Relaxed crystal structures

BaBePH (P3m1), relaxed in r2SCAN+rVV10:
{"group": "P3m1", "cell": {"a": 4.008, "c": 4.951}, "sites": [["Ba", "1a", 0, 0, 0], ["Be", "1b", "1/3", "2/3", 0.4505], ["P", "1c", "2/3", "1/3", 0.5259], ["H", "1b", "1/3", "2/3", 0.1579]]}

KBePS4 (I-4), relaxed in r2SCAN+rVV10:
{"group": "I-4", "cell": {"a": 7.726, "c": 5.362}, "sites": [["P", "2a", 0, 0, 0], ["Be", "2b", 0, 0, 0.5], ["K", "2c", 0, 0.5, 0.25], ["S", "8g", 0.1691, 0.1181, 0.2395]]}

CsBePS4 (I-4), relaxed in r2SCAN+rVV10:
{"group": "I-4", "cell": {"a": 8.112, "c": 5.354}, "sites": [["P", "2a", 0, 0, 0], ["Be", "2b", 0, 0, 0.5], ["Cs", "2c", 0, 0.5, 0.25], ["S", "8g", 0.1717, 0.0957, 0.2391]]}

KBaBe3P3 (P4/nmm), relaxed in r2SCAN+rVV10:
{"group": "P4/nmm", "origin": 2, "cell": {"a": 3.785, "c": 20.551}, "sites": [["Be", "2a", 0.75, 0.25, 0], ["Be", "4f", 0.75, 0.25, 0.3098], ["P", "2c", 0.25, 0.25, 0.0597], ["Ba", "2c", 0.25, 0.25, 0.8453], ["P", "2c", 0.25, 0.25, 0.25], ["P", "2c", 0.25, 0.25, 0.6304], ["K", "2c", 0.25, 0.25, 0.4408]]}

CsBePSe4 (I-4), relaxed in r2SCAN+rVV10:
{"group": "I-4", "cell": {"a": 8.387, "c": 5.669}, "sites": [["P", "2a", 0, 0, 0], ["Be", "2b", 0, 0, 0.5], ["Cs", "2c", 0, 0.5, 0.25], ["Se", "8g", 0.1783, 0.1023, 0.2428]]}

K3HfBeP3 (Pmn21), no spin, relaxed in r2SCAN+rVV10:
{"group": "Pmn2_1", "cell": {"a": 4.159, "b": 7.453, "c": 12.931}, "sites": [["Hf", "2a", 0, 0.0092, 0], ["Be", "2a", 0.5, 0.0174, 0.1768], ["P", "2a", 0.5, 0.1994, 0.0305], ["P", "2a", 0, 0.8348, 0.159], ["P", "2a", 0.5, 0.1518, 0.3347], ["K", "2a", 0, 0.3497, 0.1981], ["K", "2a", 0.5, 0.6355, -0.0049], ["K", "2a", 0.5, 0.6837, 0.3243]]}

TlBePS4 (I-4), relaxed in r2SCAN+rVV10:
{"group": "I-4", "cell": {"a": 7.659, "c": 5.339}, "sites": [["P", "2a", 0, 0, 0], ["Be", "2b", 0, 0, 0.5], ["Tl", "2c", 0, 0.5, 0.25], ["S", "8g", 0.1749, 0.1134, 0.2397]]}
